Relaxed surfaces of Mg3ZnSe4 (P-43m)

Miller indices refer to the conventional cell with roughly a = 5.9 Å. A slab's termination, or an adsorbate's site, needn't be the most stable one. Unless it was free, the lattice is the bulk crystal's, which may come from another functional.

A (100) slab (9 Mg, 12 Se and 3 Zn atoms), relaxed in r2SCAN+rVV10:
24
Lattice="5.8575 0 0 0 5.8575 0 0 0 31.8925" pbc="T T F"
Mg 2.929 0 8.489
Se 4.649 1.637 8.641
Se 1.209 4.22 8.641
Zn 0 0 10.059
Mg 2.929 2.929 10.09
Se 1.465 1.387 11.517
Se 4.393 4.471 11.517
Mg 0 2.929 12.959
Mg 2.929 0 13.076
Se 4.455 1.448 14.52
Se 1.402 4.409 14.52
Zn 0 0 15.946
Mg 2.929 2.929 15.946
Se 1.448 1.402 17.372
Se 4.409 4.455 17.372
Mg 0 2.929 18.816
Mg 2.929 0 18.934
Se 4.471 1.465 20.376
Se 1.387 4.393 20.376
Zn 0 0 21.834
Mg 2.929 2.929 21.803
Se 1.637 1.209 23.251
Se 4.22 4.649 23.251
Mg 0 2.929 23.403

A (110) slab (15 Mg, 20 Se and 5 Zn atoms), relaxed in r2SCAN+rVV10 with the first 16 atoms held:
40
Lattice="5.8575 0 0 0 8.2838 0 0 0 33.0128" pbc="T T F"
Zn 0 0 13.427
Se 4.432 2.017 13.427
Mg 0 4.142 13.427
Se 4.432 6.267 13.427
Se 1.426 0 15.444
Mg 2.929 2.071 15.498
Mg 2.929 6.213 15.498
Se 1.426 4.142 15.552
Mg 0 0 17.569
Se 4.432 2.125 17.569
Zn 0 4.142 17.569
Se 4.432 6.158 17.569
Mg 2.929 2.071 19.64
Se 1.426 4.142 19.586
Mg 2.929 6.213 19.64
Se 1.426 0 19.694
Se 1.358 0 7.058
Se 1.192 4.142 7.092
Mg 2.525 2.112 7.621
Mg 2.525 6.172 7.621
Mg 5.838 0 9.191
Zn 0.008 4.142 9.21
Se 4.41 2.133 9.296
Se 4.41 6.151 9.296
Se 1.408 4.142 11.282
Se 1.384 0 11.38
Mg 2.912 2.063 11.381
Mg 2.912 6.221 11.381
Zn 5.84 0 21.686
Se 4.405 2.017 21.741
Mg 5.842 4.142 21.681
Se 4.405 6.267 21.741
Se 1.448 0 23.689
Se 1.422 4.142 23.802
Mg 2.937 2.076 23.883
Mg 2.937 6.208 23.883
Zn 5.424 4.142 25.348
Mg 5.516 0 25.45
Se 4.336 2.136 26.01
Se 4.336 6.147 26.01
